Relaxed structures from a DFT study of the reaction O-SiH2(NHtBu)* + H2O → O-SiH2(OH)* + tBuNH2 (co-reactant's ligand exchange; following O-H* + SiH2(NHtBu)2 → O-SiH2(NHtBu)* + tBuNH2; the grafted Si is bonded to one O of the surface) on amorphous SiO2 with 4.1 OH per nm²

They can include metastable forms and reference structures, such as a clean host or a free molecule. Learned potentials proposed many of the starting structures, and made any amorphous part.

A slab (H14O61Si30), relaxed in r2SCAN+rVV10 with the first 34 atoms held:
105
Lattice="12.0481 0 0 -0.1842 12.0409 0 0 0 25" pbc="T T F"
H 6.495 8.504 6
H 1.397 2.37 6.221
H 5.891 4.253 6.189
H 11.44 11.547 6.236
O 0.269 11.59 6.618
O 0.771 2.226 6.933
O 8.161 3.645 7.092
H 10.634 4.226 7.212
Si 6.606 3.958 7.436
Si 6.571 8.685 7.449
Si 0.771 0.764 7.654
O 7.192 10.182 7.744
H 2.94 4.14 7.884
Si 9.444 3.98 8.027
O 5.941 2.668 8.148
O 7.549 7.546 8.092
O 5.076 8.57 8.086
O 2.237 0.405 8.21
O 6.488 5.182 8.481
O 9.145 0.083 8.704
O 11.695 0.874 8.784
O 9.067 5.368 8.81
O 3.884 10.753 8.875
O 9.703 2.679 8.951
Si 7.654 6.183 8.968
Si 7.948 10.878 9
Si 3.326 0.06 9.346
Si 10.2 1.178 9.301
Si 4.285 9.267 9.312
O 8.806 9.659 9.647
O 2.968 8.441 9.835
O 6.863 11.426 10.101
O 5.329 9.28 10.562
O 2.308 11.819 10.685
Si 3.032 4.304 9.327
O 3.042 5.901 9.443
O 4.467 1.166 9.661
Si 5.37 2.512 9.671
O 4.394 3.748 9.989
O 1.824 3.617 10.167
O 7.325 6.418 10.536
Si 2.865 7.016 10.569
O 6.526 2.612 10.816
O 10.352 1.094 10.899
Si 9.197 9.474 11.216
O 1.425 6.738 11.27
O 11.727 3.284 11.519
O 10.68 10.007 11.509
O 4.142 7.029 11.578
Si 1.291 3.312 11.662
O 9.009 7.959 11.707
Si 7.11 11.492 11.707
O 9.036 3.189 11.751
Si 10.445 2.376 11.891
Si 4.969 8.402 11.913
O 7.975 0.861 12.041
Si 7.612 2.433 12.013
Si 7.664 7.081 11.966
Si 2.012 0.277 12.142
O 8.178 10.36 12.103
O 1.936 1.918 12.232
O 0.336 11.788 12.383
O 6.416 7.999 12.487
O 1.668 4.545 12.692
O 5.867 11.33 12.728
Si 1.174 6.117 12.752
Si 11.424 10.579 12.823
O 3.976 9.257 12.852
O 7.951 6.051 13.17
O 11.711 6.145 13.343
O 2.772 11.622 13.263
O 10.723 1.848 13.379
O 0.228 9.32 13.369
O 7.154 2.764 13.527
O 1.965 7.178 13.705
O 10.377 11.244 13.895
Si 3.378 10.276 13.959
Si 1.17 8.453 14.373
Si 5.963 11.285 14.382
Si 10.325 0.726 14.47
H 8.033 10.434 14.552
H 1.267 3.301 14.679
Si 8.248 6.466 14.732
Si 11.192 6.594 14.846
O 9.708 7.204 14.751
O 6.258 0.735 14.95
O 8.786 0.976 14.851
Si 7.405 1.87 14.891
O 2.286 9.499 14.88
O 7.136 10.264 14.862
O 4.578 10.691 14.937
H 7.038 8.34 15.143
O 7.109 7.398 15.359
O 0.153 7.75 15.422
O 0.754 3.195 15.487
H 1.781 0.878 15.65
O 8.373 5.115 15.628
O 11.292 0.951 15.74
H 11.762 4.57 15.74
O 11.114 5.302 15.818
H 9.29 4.952 15.917
H 7.554 3.721 16.082
Si 0.644 1.681 16.152
O 7.3 2.782 16.19
H 0.633 1.862 17.609

A slab (H14O61Si30), relaxed in r2SCAN+rVV10 with the first 34 atoms held:
105
Lattice="12.0481 0 0 -0.1842 12.0409 0 0 0 25" pbc="T T F"
H 6.495 8.504 6
H 1.397 2.37 6.221
H 5.891 4.253 6.189
H 11.44 11.547 6.236
O 0.269 11.59 6.618
O 0.771 2.226 6.933
O 8.161 3.645 7.092
H 10.634 4.226 7.212
Si 6.606 3.958 7.436
Si 6.571 8.685 7.449
Si 0.771 0.764 7.654
O 7.192 10.182 7.744
H 2.94 4.14 7.884
Si 9.444 3.98 8.027
O 5.941 2.668 8.148
O 7.549 7.546 8.092
O 5.076 8.57 8.086
O 2.237 0.405 8.21
O 6.488 5.182 8.481
O 9.145 0.083 8.704
O 11.695 0.874 8.784
O 9.067 5.368 8.81
O 3.884 10.753 8.875
O 9.703 2.679 8.951
Si 7.654 6.183 8.968
Si 7.948 10.878 9
Si 3.326 0.06 9.346
Si 10.2 1.178 9.301
Si 4.285 9.267 9.312
O 8.806 9.659 9.647
O 2.968 8.441 9.835
O 6.863 11.426 10.101
O 5.329 9.28 10.562
O 2.308 11.819 10.685
Si 3.011 4.297 9.331
O 2.999 5.891 9.472
O 4.471 1.167 9.663
Si 5.363 2.52 9.667
O 4.385 3.753 9.986
O 1.81 3.576 10.149
O 7.339 6.414 10.543
Si 2.838 7.024 10.583
O 6.531 2.641 10.805
O 10.357 1.09 10.9
Si 9.194 9.479 11.216
O 1.4 6.79 11.296
O 10.689 9.991 11.471
O 11.747 3.265 11.56
O 4.125 7.036 11.585
O 9.066 3.191 11.749
Si 1.315 3.308 11.671
O 9.004 7.97 11.733
Si 7.109 11.502 11.706
Si 10.466 2.358 11.909
Si 4.958 8.404 11.913
O 7.977 0.876 12.012
Si 7.633 2.449 11.979
Si 7.66 7.089 11.972
Si 2.01 0.284 12.137
O 8.178 10.372 12.102
O 1.968 1.915 12.223
O 0.325 11.8 12.338
O 6.406 8 12.481
O 1.715 4.568 12.634
O 5.864 11.384 12.738
Si 1.169 6.106 12.76
Si 11.464 10.552 12.769
O 3.99 9.269 12.868
O 7.937 6.079 13.201
O 0.298 9.31 13.29
O 2.74 11.611 13.271
O 10.706 1.81 13.404
O 11.705 6.113 13.355
O 7.196 2.775 13.509
O 1.959 7.148 13.739
O 10.417 11.175 13.862
Si 3.354 10.274 13.968
Si 10.342 0.635 14.444
Si 1.155 8.436 14.362
Si 5.919 11.367 14.39
O 8.76 0.819 14.765
Si 7.48 1.841 14.825
Si 8.145 6.521 14.763
H 8.016 10.776 14.8
Si 11.3 6.433 14.931
O 2.279 9.477 14.889
O 7.132 10.405 14.902
O 4.55 10.741 14.939
O 6.231 0.826 14.966
O 9.722 6.728 14.993
H 7.274 8.694 15.016
O 7.272 7.755 15.274
O 0.077 7.786 15.379
O 7.571 5.318 15.733
O 11.215 0.79 15.782
H 7.583 3.763 15.938
O 11.75 5.241 15.896
O 7.693 2.79 16.107
H 11.145 4.536 16.195
H 6.929 5.68 16.352
H 9.37 2.978 16.702
O 10.333 3.112 16.816
Si 11.277 1.795 17.077
H 0.604 2.298 17.228
H 10.808 1.032 18.251

A slab (H14O61Si30), relaxed in r2SCAN+rVV10 with the first 34 atoms held:
105
Lattice="12.0481 0 0 -0.1842 12.0409 0 0 0 25" pbc="T T F"
H 6.495 8.504 6
H 1.397 2.37 6.221
H 5.891 4.253 6.189
H 11.44 11.547 6.236
O 0.269 11.59 6.618
O 0.771 2.226 6.933
O 8.161 3.645 7.092
H 10.634 4.226 7.212
Si 6.606 3.958 7.436
Si 6.571 8.685 7.449
Si 0.771 0.764 7.654
O 7.192 10.182 7.744
H 2.94 4.14 7.884
Si 9.444 3.98 8.027
O 5.941 2.668 8.148
O 7.549 7.546 8.092
O 5.076 8.57 8.086
O 2.237 0.405 8.21
O 6.488 5.182 8.481
O 9.145 0.083 8.704
O 11.695 0.874 8.784
O 9.067 5.368 8.81
O 3.884 10.753 8.875
O 9.703 2.679 8.951
Si 7.654 6.183 8.968
Si 7.948 10.878 9
Si 3.326 0.06 9.346
Si 10.2 1.178 9.301
Si 4.285 9.267 9.312
O 8.806 9.659 9.647
O 2.968 8.441 9.835
O 6.863 11.426 10.101
O 5.329 9.28 10.562
O 2.308 11.819 10.685
Si 3.011 4.296 9.33
O 2.999 5.89 9.472
O 4.472 1.166 9.663
Si 5.363 2.519 9.668
O 4.385 3.753 9.986
O 1.81 3.573 10.147
O 7.34 6.416 10.543
Si 2.839 7.023 10.582
O 6.531 2.641 10.806
O 10.357 1.09 10.9
Si 9.194 9.48 11.216
O 1.4 6.791 11.294
O 10.688 9.992 11.471
O 11.748 3.263 11.562
O 4.125 7.036 11.585
O 9.066 3.191 11.746
Si 1.317 3.306 11.67
O 9.005 7.971 11.734
Si 7.108 11.502 11.706
Si 10.466 2.358 11.908
Si 4.958 8.404 11.913
O 7.976 0.876 12.014
Si 7.634 2.449 11.979
Si 7.661 7.09 11.972
Si 2.009 0.283 12.137
O 8.176 10.371 12.101
O 1.97 1.914 12.223
O 0.323 11.802 12.336
O 6.406 7.998 12.482
O 1.719 4.568 12.63
O 5.862 11.384 12.739
Si 1.169 6.103 12.756
Si 11.463 10.553 12.769
O 3.991 9.268 12.871
O 7.942 6.079 13.199
O 11.704 6.106 13.349
O 0.297 9.31 13.288
O 2.736 11.607 13.271
O 10.701 1.811 13.404
O 7.202 2.777 13.51
O 1.956 7.145 13.738
O 10.42 11.175 13.864
Si 3.351 10.272 13.968
Si 10.343 0.635 14.446
Si 1.151 8.433 14.36
Si 5.915 11.371 14.391
O 8.762 0.815 14.771
Si 7.483 1.843 14.826
Si 8.147 6.509 14.765
Si 11.309 6.411 14.931
O 2.276 9.472 14.889
O 7.13 10.413 14.907
O 4.545 10.745 14.939
H 8.005 10.814 14.853
O 6.23 0.831 14.965
O 9.726 6.663 15.018
H 7.301 8.699 15
O 7.303 7.764 15.271
O 0.068 7.779 15.372
O 7.53 5.317 15.723
O 11.219 0.793 15.781
H 7.576 3.765 15.943
O 11.794 5.221 15.883
O 7.704 2.793 16.106
H 11.187 4.522 16.196
H 6.864 5.678 16.317
H 9.379 2.991 16.703
O 10.343 3.114 16.825
Si 11.26 1.779 17.092
H 0.59 2.257 17.287
H 10.747 1.008 18.243

A slab (H14O61Si30), relaxed in r2SCAN+rVV10 with the first 34 atoms held:
105
Lattice="12.0481 0 0 -0.1842 12.0409 0 0 0 25" pbc="T T F"
H 6.495 8.504 6
H 1.397 2.37 6.221
H 5.891 4.253 6.189
H 11.44 11.547 6.236
O 0.269 11.59 6.618
O 0.771 2.226 6.933
O 8.161 3.645 7.092
H 10.634 4.226 7.212
Si 6.606 3.958 7.436
Si 6.571 8.685 7.449
Si 0.771 0.764 7.654
O 7.192 10.182 7.744
H 2.94 4.14 7.884
Si 9.444 3.98 8.027
O 5.941 2.668 8.148
O 7.549 7.546 8.092
O 5.076 8.57 8.086
O 2.237 0.405 8.21
O 6.488 5.182 8.481
O 9.145 0.083 8.704
O 11.695 0.874 8.784
O 9.067 5.368 8.81
O 3.884 10.753 8.875
O 9.703 2.679 8.951
Si 7.654 6.183 8.968
Si 7.948 10.878 9
Si 3.326 0.06 9.346
Si 10.2 1.178 9.301
Si 4.285 9.267 9.312
O 8.806 9.659 9.647
O 2.968 8.441 9.835
O 6.863 11.426 10.101
O 5.329 9.28 10.562
O 2.308 11.819 10.685
Si 3.032 4.305 9.327
O 3.042 5.901 9.443
O 4.467 1.167 9.661
Si 5.37 2.512 9.671
O 4.393 3.748 9.989
O 1.823 3.618 10.167
O 7.325 6.418 10.536
Si 2.865 7.016 10.568
O 6.525 2.613 10.816
O 10.353 1.095 10.899
Si 9.197 9.474 11.217
O 1.426 6.738 11.271
O 11.727 3.284 11.521
O 10.679 10.008 11.51
O 4.143 7.029 11.578
O 9.036 3.19 11.75
Si 1.292 3.312 11.662
O 9.009 7.959 11.707
Si 7.11 11.492 11.707
Si 10.444 2.377 11.891
Si 4.97 8.402 11.913
O 7.975 0.862 12.038
Si 7.612 2.434 12.012
Si 7.665 7.081 11.966
Si 2.012 0.277 12.142
O 8.178 10.36 12.103
O 1.936 1.918 12.231
O 0.335 11.789 12.383
O 6.417 7.999 12.486
O 1.668 4.544 12.694
O 5.867 11.332 12.729
Si 1.175 6.117 12.752
Si 11.425 10.579 12.824
O 3.977 9.256 12.853
O 7.951 6.051 13.17
O 11.711 6.145 13.343
O 2.772 11.621 13.262
O 10.719 1.848 13.38
O 0.231 9.32 13.368
O 7.156 2.763 13.526
O 1.966 7.177 13.706
O 10.38 11.243 13.897
Si 3.378 10.276 13.959
Si 1.171 8.453 14.373
Si 5.962 11.289 14.384
Si 10.324 0.725 14.47
H 8.036 10.453 14.583
H 1.261 3.313 14.676
Si 8.249 6.467 14.731
O 8.782 0.967 14.848
Si 11.192 6.596 14.846
O 9.708 7.206 14.75
Si 7.406 1.869 14.891
O 2.287 9.499 14.88
O 7.134 10.267 14.868
O 4.577 10.693 14.938
O 6.254 0.739 14.952
H 7.038 8.341 15.142
O 7.11 7.4 15.359
O 0.153 7.752 15.422
O 0.749 3.197 15.484
H 1.773 0.877 15.6
O 8.375 5.117 15.629
O 11.286 0.956 15.742
H 11.757 4.57 15.74
O 11.113 5.305 15.819
H 9.292 4.957 15.918
Si 0.648 1.676 16.135
H 7.563 3.722 16.079
O 7.309 2.783 16.189
H 0.668 1.838 17.594
